Relaxed crystal structures

NdLuO3 (Pnma), relaxed in HSE06:
{"group": "Pnma", "cell": {"a": 5.98, "b": 8.348, "c": 5.724}, "sites": [["Nd", "4c", 0.0556, 0.25, 0.4806], ["Lu", "4a", 0, 0, 0], ["O", "4c", 0.4397, 0.25, 0.6315], ["O", "8d", 0.1952, 0.5701, 0.6928]]}

Ho3ScO6 (R-3), relaxed in HSE06:
{"group": "R-3", "cell": {"a": 9.377, "c": 10.898}, "sites": [["Ho", "18f", 0.0411, 0.2669, 0.2061], ["Sc", "3a", 0, 0, 0], ["Sc", "3b", 0, 0, 0.5], ["O", "18f", 0.0275, 0.2103, 0.4034], ["O", "18f", 0.0278, 0.1856, 0.8787]]}

Ho3ScO6 (Ia-3), relaxed in HSE06:
{"group": "Ia-3", "cell": {"a": 10.355}, "sites": [["Sc", "8b", 0.25, 0.25, 0.25], ["Ho", "24d", 0.9644, 0, 0.25], ["O", "48e", 0.3862, 0.1571, 0.3778]]}
